Relaxed structures from a DFT study of the reaction OH* + N2H4 → NHNH2* + H2O (surface group's replacement) on amorphous InGaZnO4 with 6.9 OH per nm²

They can include metastable forms, forms that only their symmetry keeps from distorting, and reference structures, such as a clean host or a free molecule. Many lattices were held, and may come from another functional. Learned potentials proposed many of the starting structures, and made any amorphous part.

A slab (12 Ga, 18 H, 12 In, 2 N, 55 O and 12 Zn atoms), relaxed in r2SCAN+rVV10 with the first 49 atoms held:
111
Lattice="10.829 0 0 0.3179 10.7511 0 0 0 27.5" pbc="T T F"
H 6.159 1.301 6.038
H 9.985 6.903 6
O 6.706 1.677 6.732
H 1.831 8.44 6.737
O 10.09 6.826 6.95
O 8.868 9.608 7.05
H 6.772 5.285 7.134
O 2.513 8.651 7.381
H 3.297 10.146 7.561
Zn 3.717 7.121 7.902
Zn 6.086 3.032 8.03
O 6.423 4.947 7.963
O 2.601 5.678 8.016
In 7.698 0.346 8.124
Zn 0.766 6.134 8.088
Ga 9.493 8.29 8.071
O 3.888 10.652 8.162
O 5.386 7.717 8.442
O 4.489 2.702 9.114
O 0.259 7.92 9.051
O 1.716 3.176 9.243
Zn 1.709 9.127 9.236
Ga 4.83 9.322 9.173
O 7.258 2.042 9.269
In 2.622 1.39 9.402
H 9.552 5.044 9.396
O 10.501 5.272 9.447
O 6.345 10.305 9.376
O 8.415 7.617 9.45
In 3.377 4.463 9.578
In 6.727 6.307 9.645
O 9.246 10.389 9.787
O 0.994 0.127 9.881
O 3.435 8.629 10.243
In 5.629 1.426 10.6
O 8.09 4.944 10.619
O 4.987 5.459 10.582
Ga 10.218 0.599 10.681
O 9.913 2.411 10.734
Zn 8.079 2.971 10.749
In 10.23 7.105 10.838
In 7.68 9.351 10.783
In 0.573 3.853 10.89
O 3.678 0.929 11.12
O 2.184 5.177 11.183
Zn 4.381 7.154 11.381
O 6.287 7.765 11.385
O 6.467 2.804 11.964
Zn 2.419 8.977 11.968
O 0.566 8.49 11.9
O 6.574 0.065 11.987
O 1.544 2.359 12.117
O 10.393 5.512 12.213
Zn 5.674 4.577 12.282
O 9.965 0.325 12.531
Ga 8.679 4.93 12.503
O 8.766 8.304 12.493
Ga 2.914 1.193 12.878
O 3.318 7.327 12.911
Ga 7.098 7.529 13.053
Ga 10.29 9.324 13.121
O 8.851 3.219 13.25
O 7.148 5.705 13.187
In 2.332 5.433 13.278
O 3.083 10.096 13.323
In 10.741 2.178 13.43
In 6.617 1.316 13.583
O 4.286 4.629 13.675
O 4.473 1.657 13.904
Zn 4.129 8.619 14.165
O 6.043 8.367 14.284
O 1.636 1.312 14.439
O 0.996 4.086 14.509
Ga 4.773 3.259 14.776
O 1.405 6.591 14.875
O 10.819 9.563 14.883
O 7.512 0.048 15.008
O 6.616 2.924 15.054
Ga 8.43 3.397 15.149
O 9.138 5.133 15.162
Zn 1.929 10.281 15.205
H 1.9 7.306 15.332
O 9.839 2.125 15.462
Ga 6.922 9.314 15.639
Zn 9.301 0.304 15.698
Ga 10.98 5.41 15.653
H 6.066 6.331 15.654
O 2.961 8.696 15.773
In 1.515 2.583 16.049
O 8.259 8.152 16.081
O 3.624 3.288 16.298
O 6.508 5.886 16.388
Ga 8.333 6.317 16.416
Zn 10.217 8.459 16.416
H 3.552 8.898 16.517
H 3.672 4.16 16.71
O 5.571 9.71 16.808
H 5.383 10.655 16.805
O 10.226 6.637 16.932
O 1.525 0.721 17.036
O 0.566 4.137 17.177
N 8.529 3.526 17.377
H 9.554 3.504 17.442
O 10.094 10.191 17.432
H 0.728 0.473 17.53
H 8.146 2.717 17.864
H 0.914 4.606 17.942
H 7.075 4.796 17.929
N 8.094 4.759 17.977
H 9.384 10.119 18.078
H 8.425 4.845 18.934

A slab (12 Ga, 18 H, 12 In, 2 N, 55 O and 12 Zn atoms), relaxed in r2SCAN+rVV10 with the first 49 atoms held:
111
Lattice="10.829 0 0 0.3179 10.7511 0 0 0 27.5" pbc="T T F"
H 6.159 1.301 6.038
H 9.985 6.903 6
O 6.706 1.677 6.732
H 1.831 8.44 6.737
O 10.09 6.826 6.95
O 8.868 9.608 7.05
H 6.772 5.285 7.134
O 2.513 8.651 7.381
H 3.297 10.146 7.561
Zn 3.717 7.121 7.902
Zn 6.086 3.032 8.03
O 6.423 4.947 7.963
O 2.601 5.678 8.016
In 7.698 0.346 8.124
Zn 0.766 6.134 8.088
Ga 9.493 8.29 8.071
O 3.888 10.652 8.162
O 5.386 7.717 8.442
O 4.489 2.702 9.114
O 0.259 7.92 9.051
O 1.716 3.176 9.243
Zn 1.709 9.127 9.236
Ga 4.83 9.322 9.173
O 7.258 2.042 9.269
In 2.622 1.39 9.402
H 9.552 5.044 9.396
O 10.501 5.272 9.447
O 6.345 10.305 9.376
O 8.415 7.617 9.45
In 3.377 4.463 9.578
In 6.727 6.307 9.645
O 9.246 10.389 9.787
O 0.994 0.127 9.881
O 3.435 8.629 10.243
In 5.629 1.426 10.6
O 8.09 4.944 10.619
O 4.987 5.459 10.582
Ga 10.218 0.599 10.681
O 9.913 2.411 10.734
Zn 8.079 2.971 10.749
In 10.23 7.105 10.838
In 7.68 9.351 10.783
In 0.573 3.853 10.89
O 3.678 0.929 11.12
O 2.184 5.177 11.183
Zn 4.381 7.154 11.381
O 6.287 7.765 11.385
O 6.467 2.804 11.964
Zn 2.419 8.977 11.968
O 0.56 8.501 11.902
O 6.567 0.061 12
O 1.541 2.356 12.113
O 10.39 5.52 12.208
Zn 5.658 4.549 12.276
O 9.947 0.331 12.53
Ga 8.674 4.942 12.493
O 8.755 8.299 12.502
Ga 2.914 1.212 12.892
O 3.327 7.331 12.911
Ga 7.088 7.517 13.052
Ga 10.275 9.331 13.116
O 7.139 5.692 13.213
O 8.872 3.256 13.27
In 2.338 5.42 13.261
O 3.092 10.102 13.321
In 10.733 2.185 13.425
In 6.546 1.304 13.609
O 4.25 4.583 13.618
O 4.447 1.702 13.934
Zn 4.13 8.632 14.157
O 6.037 8.306 14.322
O 1.584 1.287 14.434
O 1.011 4.061 14.494
O 1.416 6.601 14.823
Ga 4.752 3.323 14.868
O 10.759 9.577 14.889
O 6.626 2.922 15.026
O 7.777 10.739 15.03
Ga 8.444 3.436 15.158
O 9.192 5.194 15.176
Zn 1.896 10.264 15.195
H 1.929 7.296 15.294
H 5.284 5.806 15.382
O 9.817 2.148 15.495
Ga 0.239 5.388 15.638
Zn 9.238 0.34 15.7
Ga 6.889 9.259 15.682
O 2.933 8.679 15.75
In 1.43 2.523 16.078
O 5.179 5.18 16.115
O 3.526 3.097 16.328
O 8.175 8.068 16.259
Zn 10.233 8.517 16.447
H 3.501 8.864 16.515
H 6.039 5.169 16.629
Ga 8.614 6.33 16.553
H 3.615 3.928 16.813
O 5.533 9.631 16.85
H 5.321 10.571 16.853
O 1.432 0.642 17.031
O 10.415 6.697 16.957
O 0.552 4.146 17.164
N 8.108 3.753 17.275
O 10.005 10.212 17.442
H 0.634 0.395 17.524
N 7.541 5.069 17.506
H 7.446 3.042 17.576
H 9.003 3.621 17.752
H 0.919 4.595 17.932
H 9.291 10.137 18.083
H 7.434 5.226 18.505

A slab (12 Ga, 18 H, 12 In, 2 N, 55 O and 12 Zn atoms), relaxed in r2SCAN+rVV10 with the first 49 atoms held:
111
Lattice="10.829 0 0 0.3179 10.7511 0 0 0 27.5" pbc="T T F"
H 6.159 1.301 6.038
H 9.985 6.903 6
O 6.706 1.677 6.732
H 1.831 8.44 6.737
O 10.09 6.826 6.95
O 8.868 9.608 7.05
H 6.772 5.285 7.134
O 2.513 8.651 7.381
H 3.297 10.146 7.561
Zn 3.717 7.121 7.902
Zn 6.086 3.032 8.03
O 6.423 4.947 7.963
O 2.601 5.678 8.016
In 7.698 0.346 8.124
Zn 0.766 6.134 8.088
Ga 9.493 8.29 8.071
O 3.888 10.652 8.162
O 5.386 7.717 8.442
O 4.489 2.702 9.114
O 0.259 7.92 9.051
O 1.716 3.176 9.243
Zn 1.709 9.127 9.236
Ga 4.83 9.322 9.173
O 7.258 2.042 9.269
In 2.622 1.39 9.402
H 9.552 5.044 9.396
O 10.501 5.272 9.447
O 6.345 10.305 9.376
O 8.415 7.617 9.45
In 3.377 4.463 9.578
In 6.727 6.307 9.645
O 9.246 10.389 9.787
O 0.994 0.127 9.881
O 3.435 8.629 10.243
In 5.629 1.426 10.6
O 8.09 4.944 10.619
O 4.987 5.459 10.582
Ga 10.218 0.599 10.681
O 9.913 2.411 10.734
Zn 8.079 2.971 10.749
In 10.23 7.105 10.838
In 7.68 9.351 10.783
In 0.573 3.853 10.89
O 3.678 0.929 11.12
O 2.184 5.177 11.183
Zn 4.381 7.154 11.381
O 6.287 7.765 11.385
O 6.467 2.804 11.964
Zn 2.419 8.977 11.968
O 0.566 8.507 11.881
O 6.575 0.065 12
O 1.55 2.379 12.132
Zn 5.617 4.521 12.249
O 10.392 5.542 12.222
Ga 8.668 4.963 12.45
O 9.95 0.34 12.527
O 8.767 8.305 12.47
Ga 2.919 1.223 12.898
O 3.303 7.314 12.903
Ga 7.112 7.535 13.058
Ga 10.287 9.334 13.099
O 8.921 3.309 13.244
O 7.159 5.701 13.235
In 2.283 5.401 13.277
O 3.092 10.111 13.309
In 10.756 2.172 13.456
O 4.219 4.56 13.597
In 6.487 1.224 13.657
O 4.443 1.727 13.948
Zn 4.121 8.629 14.124
O 6.023 8.38 14.248
O 1.616 1.286 14.449
O 0.918 4.033 14.551
Ga 4.79 3.354 14.88
H 6.08 5.633 14.884
O 1.436 6.507 14.898
O 10.792 9.57 14.855
O 6.65 2.872 15.055
Ga 8.444 3.336 15.066
O 7.694 10.704 15.132
Zn 1.899 10.248 15.207
H 1.926 7.246 15.319
O 9.755 2.047 15.465
H 4.704 6.066 15.639
Zn 9.193 0.254 15.75
O 9.097 4.898 15.733
N 5.521 5.461 15.726
O 2.966 8.662 15.734
Ga 6.968 9.106 15.681
Ga 0.224 5.327 15.813
O 8.322 7.889 15.882
In 1.472 2.492 16.108
O 3.572 3.149 16.319
Zn 10.267 8.389 16.316
H 3.529 8.82 16.508
N 6.322 5.898 16.849
H 3.557 3.918 16.901
Ga 8.498 6.291 16.868
O 1.429 0.599 17.026
O 10.435 6.656 16.999
O 5.668 8.958 16.979
O 0.984 4.202 17.242
H 6.003 6.821 17.169
O 10.039 10.069 17.399
H 0.623 0.331 17.498
H 6.204 5.254 17.626
H 5.765 9.556 17.726
H 0.451 4.212 18.044
H 9.416 10 18.128
O 8.126 6.083 18.653
H 8.922 6.279 19.156

A slab (12 Ga, 18 H, 12 In, 2 N, 55 O and 12 Zn atoms), relaxed in r2SCAN+rVV10 with the first 49 atoms held:
111
Lattice="10.829 0 0 0.3179 10.7511 0 0 0 27.5" pbc="T T F"
H 6.159 1.301 6.038
H 9.985 6.903 6
O 6.706 1.677 6.732
H 1.831 8.44 6.737
O 10.09 6.826 6.95
O 8.868 9.608 7.05
H 6.772 5.285 7.134
O 2.513 8.651 7.381
H 3.297 10.146 7.561
Zn 3.717 7.121 7.902
Zn 6.086 3.032 8.03
O 6.423 4.947 7.963
O 2.601 5.678 8.016
In 7.698 0.346 8.124
Zn 0.766 6.134 8.088
Ga 9.493 8.29 8.071
O 3.888 10.652 8.162
O 5.386 7.717 8.442
O 4.489 2.702 9.114
O 0.259 7.92 9.051
O 1.716 3.176 9.243
Zn 1.709 9.127 9.236
Ga 4.83 9.322 9.173
O 7.258 2.042 9.269
In 2.622 1.39 9.402
H 9.552 5.044 9.396
O 10.501 5.272 9.447
O 6.345 10.305 9.376
O 8.415 7.617 9.45
In 3.377 4.463 9.578
In 6.727 6.307 9.645
O 9.246 10.389 9.787
O 0.994 0.127 9.881
O 3.435 8.629 10.243
In 5.629 1.426 10.6
O 8.09 4.944 10.619
O 4.987 5.459 10.582
Ga 10.218 0.599 10.681
O 9.913 2.411 10.734
Zn 8.079 2.971 10.749
In 10.23 7.105 10.838
In 7.68 9.351 10.783
In 0.573 3.853 10.89
O 3.678 0.929 11.12
O 2.184 5.177 11.183
Zn 4.381 7.154 11.381
O 6.287 7.765 11.385
O 6.467 2.804 11.964
Zn 2.419 8.977 11.968
O 0.559 8.501 11.904
O 6.589 0.075 11.977
O 1.54 2.354 12.109
O 10.386 5.514 12.215
Zn 5.676 4.581 12.291
O 9.953 0.336 12.522
Ga 8.671 4.927 12.491
O 8.765 8.31 12.495
Ga 2.921 1.187 12.874
O 3.327 7.32 12.914
Ga 7.1 7.533 13.062
Ga 10.281 9.343 13.133
O 7.161 5.708 13.216
O 8.868 3.256 13.314
In 2.328 5.427 13.277
O 3.083 10.088 13.323
In 10.751 2.154 13.437
In 6.662 1.324 13.57
O 4.27 4.592 13.662
O 4.504 1.603 13.887
Zn 4.146 8.618 14.15
O 6.061 8.434 14.265
O 1.682 1.331 14.431
O 1.005 4.092 14.523
Ga 4.745 3.207 14.749
O 1.411 6.605 14.856
O 10.832 9.618 14.874
O 7.562 0.048 14.986
O 6.608 2.943 15.04
Ga 8.472 3.389 15.213
Zn 1.923 10.288 15.171
H 1.922 7.316 15.304
O 9.15 5.123 15.394
O 9.929 2.128 15.461
Ga 6.974 9.32 15.624
Ga 0.23 5.397 15.709
O 2.97 8.694 15.753
Zn 9.208 0.417 15.957
O 8.3 8.125 16.042
In 1.471 2.551 16.071
O 3.623 3.211 16.286
Zn 10.333 8.506 16.362
Ga 8.585 6.416 16.623
H 3.479 8.838 16.561
H 3.663 4.066 16.732
H 5.284 10.502 16.777
H 6.917 1.692 16.874
O 5.765 9.684 16.949
O 1.568 0.676 17.023
O 10.417 6.715 16.992
O 0.64 4.153 17.198
N 8.212 3.117 17.308
H 0.792 0.39 17.533
N 7.731 1.771 17.484
O 10.214 10.141 17.487
H 9.156 3.178 17.685
H 7.622 3.842 17.736
O 7.36 5.716 17.774
H 0.936 4.573 18.011
H 6.787 6.403 18.129
H 9.581 10.071 18.208
H 7.423 1.628 18.444

A slab (12 Ga, 18 H, 12 In, 2 N, 55 O and 12 Zn atoms), relaxed in r2SCAN+rVV10 with the first 49 atoms held:
111
Lattice="10.829 0 0 0.3179 10.7511 0 0 0 27.5" pbc="T T F"
H 6.159 1.301 6.038
H 9.985 6.903 6
O 6.706 1.677 6.732
H 1.831 8.44 6.737
O 10.09 6.826 6.95
O 8.868 9.608 7.05
H 6.772 5.285 7.134
O 2.513 8.651 7.381
H 3.297 10.146 7.561
Zn 3.717 7.121 7.902
Zn 6.086 3.032 8.03
O 6.423 4.947 7.963
O 2.601 5.678 8.016
In 7.698 0.346 8.124
Zn 0.766 6.134 8.088
Ga 9.493 8.29 8.071
O 3.888 10.652 8.162
O 5.386 7.717 8.442
O 4.489 2.702 9.114
O 0.259 7.92 9.051
O 1.716 3.176 9.243
Zn 1.709 9.127 9.236
Ga 4.83 9.322 9.173
O 7.258 2.042 9.269
In 2.622 1.39 9.402
H 9.552 5.044 9.396
O 10.501 5.272 9.447
O 6.345 10.305 9.376
O 8.415 7.617 9.45
In 3.377 4.463 9.578
In 6.727 6.307 9.645
O 9.246 10.389 9.787
O 0.994 0.127 9.881
O 3.435 8.629 10.243
In 5.629 1.426 10.6
O 8.09 4.944 10.619
O 4.987 5.459 10.582
Ga 10.218 0.599 10.681
O 9.913 2.411 10.734
Zn 8.079 2.971 10.749
In 10.23 7.105 10.838
In 7.68 9.351 10.783
In 0.573 3.853 10.89
O 3.678 0.929 11.12
O 2.184 5.177 11.183
Zn 4.381 7.154 11.381
O 6.287 7.765 11.385
O 6.467 2.804 11.964
Zn 2.419 8.977 11.968
O 0.557 8.511 11.883
O 6.622 0.095 11.963
O 1.542 2.353 12.126
O 10.402 5.541 12.223
Zn 5.665 4.566 12.279
Ga 8.667 4.997 12.443
O 9.968 0.352 12.535
O 8.766 8.31 12.474
Ga 2.885 1.141 12.877
O 3.281 7.295 12.903
Ga 7.091 7.573 13.075
Ga 10.279 9.343 13.102
O 8.899 3.306 13.187
O 7.162 5.734 13.236
In 2.257 5.435 13.275
O 3.024 10.063 13.376
In 10.759 2.192 13.466
In 6.547 1.266 13.598
O 4.249 4.59 13.644
O 4.452 1.612 13.891
O 6 8.575 14.124
Zn 4.032 8.386 14.371
O 1.638 1.364 14.479
O 0.962 4.096 14.534
Ga 4.7 3.205 14.766
O 1.245 6.638 14.821
H 4.817 5.886 14.916
O 10.748 9.612 14.871
O 6.584 2.967 15.032
Ga 8.39 3.375 14.991
O 7.43 0.083 15.088
Zn 1.861 10.323 15.175
H 1.721 7.352 15.295
O 9.724 2.143 15.454
O 9.085 4.988 15.518
N 4.714 6.605 15.642
Ga 6.879 9.293 15.588
Zn 9.229 0.336 15.754
Ga 0.167 5.382 15.753
O 8.201 8.022 15.828
O 2.73 8.732 15.878
H 5.645 6.826 15.984
In 1.582 2.617 16.119
O 3.63 3.329 16.287
Zn 10.195 8.474 16.35
H 3.636 4.309 16.541
Ga 8.443 6.372 16.601
H 3.306 8.958 16.623
N 3.998 5.995 16.751
O 5.563 9.454 16.846
H 3.224 6.619 16.97
O 10.261 6.693 17.004
O 1.451 0.755 17.063
O 0.922 4.322 17.189
H 5.508 10.349 17.196
O 9.994 10.138 17.421
H 4.633 6.011 17.549
H 0.659 0.532 17.572
O 7.012 5.874 17.597
H 7.009 4.926 17.763
H 0.465 4.37 18.034
H 9.326 10.095 18.113

A slab (12 Ga, 18 H, 12 In, 2 N, 55 O and 12 Zn atoms), relaxed in r2SCAN+rVV10 with the first 49 atoms held:
111
Lattice="10.829 0 0 0.3179 10.7511 0 0 0 27.5" pbc="T T F"
H 6.159 1.301 6.038
H 9.985 6.903 6
O 6.706 1.677 6.732
H 1.832 8.44 6.737
O 10.09 6.826 6.95
O 8.868 9.608 7.05
H 6.772 5.285 7.134
O 2.513 8.651 7.381
H 3.297 10.146 7.561
Zn 3.717 7.121 7.902
Zn 6.086 3.032 8.03
O 6.423 4.947 7.963
O 2.601 5.678 8.016
In 7.698 0.346 8.124
Zn 0.766 6.134 8.088
Ga 9.493 8.29 8.071
O 3.888 10.652 8.162
O 5.386 7.717 8.442
O 4.489 2.702 9.114
O 0.259 7.92 9.051
O 1.716 3.176 9.243
Zn 1.709 9.127 9.236
Ga 4.83 9.322 9.173
O 7.258 2.042 9.269
In 2.622 1.39 9.402
H 9.552 5.044 9.396
O 10.501 5.272 9.447
O 8.415 7.617 9.45
O 6.345 10.305 9.376
In 3.377 4.463 9.578
In 6.727 6.307 9.645
O 9.246 10.39 9.787
O 0.994 0.127 9.881
O 3.435 8.628 10.243
In 5.629 1.426 10.6
O 8.09 4.944 10.619
O 4.987 5.459 10.582
Ga 10.218 0.599 10.681
O 9.913 2.411 10.734
Zn 8.079 2.971 10.749
In 10.23 7.105 10.838
In 7.68 9.351 10.783
In 0.573 3.853 10.89
O 3.678 0.929 11.12
O 2.184 5.177 11.183
Zn 4.381 7.154 11.381
O 6.286 7.765 11.385
O 6.467 2.804 11.964
Zn 2.419 8.978 11.968
O 0.572 8.491 11.888
O 6.605 0.083 11.988
O 1.536 2.346 12.103
O 10.382 5.511 12.214
Zn 5.674 4.58 12.297
O 9.962 0.338 12.533
Ga 8.671 4.917 12.501
O 8.773 8.309 12.475
Ga 2.904 1.192 12.87
O 3.313 7.325 12.907
Ga 7.109 7.533 13.064
Ga 10.293 9.33 13.096
O 7.168 5.711 13.225
O 8.862 3.246 13.325
In 2.313 5.434 13.278
O 3.071 10.095 13.324
In 10.753 2.201 13.442
In 6.608 1.331 13.588
O 4.259 4.614 13.658
O 4.467 1.631 13.882
Zn 4.14 8.614 14.143
O 6.051 8.467 14.224
O 1.65 1.325 14.439
O 1.005 4.085 14.498
Ga 4.713 3.234 14.756
O 10.843 9.59 14.85
O 1.402 6.599 14.88
O 6.574 2.985 15.005
O 7.469 0.107 15.093
Ga 8.436 3.348 15.24
Zn 1.955 10.281 15.178
H 1.937 7.284 15.337
O 9.174 5.054 15.419
O 9.884 2.094 15.486
Ga 6.971 9.284 15.615
Zn 9.305 0.283 15.673
Ga 0.253 5.364 15.749
O 8.343 8.077 15.82
O 2.984 8.686 15.756
In 1.468 2.54 16.083
O 3.601 3.195 16.29
Zn 10.339 8.47 16.354
Ga 8.566 6.406 16.545
H 3.53 8.834 16.54
H 3.622 4.013 16.801
O 1.505 0.641 17.018
O 10.377 6.699 16.993
O 5.774 9.419 16.989
O 0.821 4.193 17.217
H 5.539 10.335 17.173
N 7.983 3.132 17.317
H 7.296 2.379 17.373
O 10.058 10.162 17.415
H 0.739 0.357 17.54
H 7.527 4.013 17.601
O 7.259 5.788 17.646
H 9.589 2.085 17.811
H 10.869 4.011 17.776
H 6.647 6.48 17.913
H 9.348 10.035 18.053
N 9.125 2.917 18.171
H 8.809 2.717 19.117

A slab (12 Ga, 18 H, 12 In, 2 N, 55 O and 12 Zn atoms), relaxed in r2SCAN+rVV10 with the first 49 atoms held:
111
Lattice="10.829 0 0 0.3179 10.7511 0 0 0 27.5" pbc="T T F"
H 6.159 1.301 6.038
H 9.985 6.903 6
O 6.706 1.677 6.732
H 1.831 8.44 6.737
O 10.09 6.826 6.95
O 8.868 9.608 7.05
H 6.772 5.285 7.134
O 2.513 8.651 7.381
H 3.297 10.146 7.561
Zn 3.717 7.121 7.902
Zn 6.086 3.032 8.03
O 6.423 4.947 7.963
O 2.601 5.678 8.016
In 7.698 0.346 8.124
Zn 0.766 6.134 8.088
Ga 9.493 8.29 8.071
O 3.888 10.652 8.162
O 5.386 7.717 8.442
O 4.489 2.702 9.114
O 0.259 7.92 9.051
O 1.716 3.176 9.243
Zn 1.709 9.127 9.236
Ga 4.83 9.322 9.173
O 7.258 2.042 9.269
In 2.622 1.39 9.402
H 9.552 5.044 9.396
O 10.501 5.272 9.447
O 6.345 10.305 9.376
O 8.415 7.617 9.45
In 3.377 4.463 9.578
In 6.727 6.307 9.645
O 9.246 10.389 9.787
O 0.994 0.127 9.881
O 3.435 8.629 10.243
In 5.629 1.426 10.6
O 8.09 4.944 10.619
O 4.987 5.459 10.582
Ga 10.218 0.599 10.681
O 9.913 2.411 10.734
Zn 8.079 2.971 10.749
In 10.23 7.105 10.838
In 7.68 9.351 10.783
In 0.573 3.853 10.89
O 3.678 0.929 11.12
O 2.184 5.177 11.183
Zn 4.381 7.154 11.381
O 6.287 7.765 11.385
O 6.467 2.804 11.964
Zn 2.419 8.977 11.968
O 0.568 8.509 11.876
O 6.565 0.059 12.001
O 1.56 2.379 12.124
O 10.396 5.543 12.223
Zn 5.606 4.521 12.278
Ga 8.669 4.964 12.446
O 9.949 0.342 12.526
O 8.765 8.304 12.453
Ga 2.94 1.237 12.902
O 3.297 7.313 12.91
Ga 7.117 7.52 13.069
Ga 10.276 9.333 13.084
O 8.948 3.306 13.231
O 7.162 5.688 13.247
In 2.266 5.396 13.265
O 3.101 10.113 13.314
In 10.776 2.167 13.449
In 6.488 1.235 13.645
O 4.183 4.546 13.59
O 4.453 1.737 13.968
Zn 4.123 8.626 14.123
O 6.011 8.359 14.267
O 1.637 1.305 14.444
O 0.95 4.036 14.552
O 10.812 9.592 14.83
Ga 4.784 3.375 14.92
O 1.349 6.554 14.855
O 6.687 2.843 15.045
Ga 8.465 3.308 15.044
O 7.711 10.703 15.109
H 6.046 5.584 15.206
Zn 1.899 10.266 15.162
H 1.859 7.278 15.281
O 9.789 2.046 15.465
H 3.847 6.171 15.589
O 8.413 7.854 15.589
Ga 7.039 9.085 15.639
Zn 9.2 0.263 15.737
O 9.128 4.879 15.707
O 2.917 8.653 15.72
Ga 0.248 5.306 15.806
N 5.486 5.104 15.922
In 1.502 2.486 16.124
Zn 10.34 8.394 16.26
O 3.544 3.136 16.355
N 4.406 5.932 16.405
H 3.341 8.769 16.579
H 6.095 4.957 16.731
Ga 8.597 6.366 16.686
H 3.527 3.978 16.845
H 4.799 6.81 16.751
O 1.427 0.574 17.011
O 10.426 6.666 17.02
O 0.949 4.197 17.236
O 6.039 8.859 17.163
O 10.001 10.023 17.369
H 0.627 0.313 17.494
H 5.851 9.675 17.637
O 7.298 6.124 17.912
H 6.839 6.971 18.032
H 0.473 4.25 18.07
H 9.375 9.943 18.095

A slab (12 Ga, 16 H, 12 In, 2 N, 54 O and 12 Zn atoms), relaxed in r2SCAN+rVV10 with the first 49 atoms held:
108
Lattice="10.829 0 0 0.3179 10.7511 0 0 0 27.5" pbc="T T F"
H 6.159 1.301 6.038
H 9.985 6.903 6
O 6.706 1.677 6.732
H 1.831 8.44 6.737
O 10.09 6.826 6.95
O 8.868 9.608 7.05
H 6.772 5.285 7.134
O 2.513 8.651 7.381
H 3.297 10.146 7.561
Zn 3.717 7.121 7.902
Zn 6.086 3.032 8.03
O 6.423 4.947 7.963
O 2.601 5.678 8.016
In 7.698 0.346 8.124
Zn 0.766 6.134 8.088
Ga 9.493 8.29 8.071
O 3.888 10.652 8.162
O 5.386 7.717 8.442
O 4.489 2.702 9.114
O 0.259 7.92 9.051
O 1.716 3.176 9.243
Zn 1.709 9.127 9.236
Ga 4.83 9.322 9.173
O 7.258 2.042 9.269
In 2.622 1.39 9.402
H 9.552 5.044 9.396
O 10.501 5.272 9.447
O 6.345 10.305 9.376
O 8.415 7.617 9.45
In 3.377 4.463 9.578
In 6.727 6.307 9.645
O 9.246 10.389 9.787
O 0.994 0.127 9.881
O 3.435 8.629 10.243
In 5.629 1.426 10.6
O 8.09 4.944 10.619
O 4.987 5.459 10.582
Ga 10.218 0.599 10.681
O 9.913 2.411 10.734
Zn 8.079 2.971 10.749
In 10.23 7.105 10.838
In 7.68 9.351 10.783
In 0.573 3.853 10.89
O 3.678 0.929 11.12
O 2.184 5.177 11.183
Zn 4.381 7.154 11.381
O 6.287 7.765 11.385
O 6.467 2.804 11.964
Zn 2.419 8.977 11.968
O 0.563 8.484 11.919
O 6.599 0.079 11.989
O 1.538 2.34 12.099
O 10.395 5.515 12.208
Zn 5.699 4.578 12.275
O 9.954 0.337 12.531
Ga 8.685 4.935 12.516
O 8.762 8.306 12.496
Ga 2.901 1.185 12.872
O 3.31 7.329 12.907
Ga 7.093 7.529 13.057
Ga 10.277 9.338 13.117
O 7.152 5.707 13.206
O 8.838 3.227 13.279
In 2.372 5.406 13.271
O 3.068 10.093 13.324
In 10.736 2.198 13.425
In 6.634 1.329 13.591
O 4.297 4.597 13.636
O 4.471 1.607 13.901
Zn 4.133 8.622 14.155
O 6.05 8.414 14.26
O 1.615 1.31 14.433
O 0.981 4.062 14.448
Ga 4.726 3.218 14.745
O 10.796 9.577 14.883
O 7.505 0.048 15.043
O 6.588 2.977 15.024
O 9.217 5.201 15.118
O 1.776 6.366 15.121
Ga 8.446 3.451 15.185
Zn 1.922 10.277 15.195
H 2.1 7.237 15.449
O 9.851 2.16 15.492
Ga 0.253 5.39 15.642
Ga 6.914 9.305 15.645
Zn 9.29 0.352 15.725
O 2.978 8.715 15.77
In 1.437 2.55 16.063
O 8.207 8.088 16.135
O 3.538 3.369 16.231
H 3.393 4.317 16.365
Zn 10.23 8.523 16.441
Ga 8.574 6.339 16.496
H 3.569 8.928 16.51
O 5.574 9.64 16.84
O 10.391 6.698 16.895
H 5.419 10.584 16.947
O 1.514 0.68 17.024
N 8.153 3.788 17.237
O 0.548 4.138 17.157
H 6.634 5.083 17.308
O 10.065 10.213 17.445
H 0.744 0.431 17.558
N 7.613 5.118 17.59
H 7.561 3.087 17.677
H 9.07 3.724 17.684
H 0.921 4.579 17.927
H 9.377 10.163 18.116
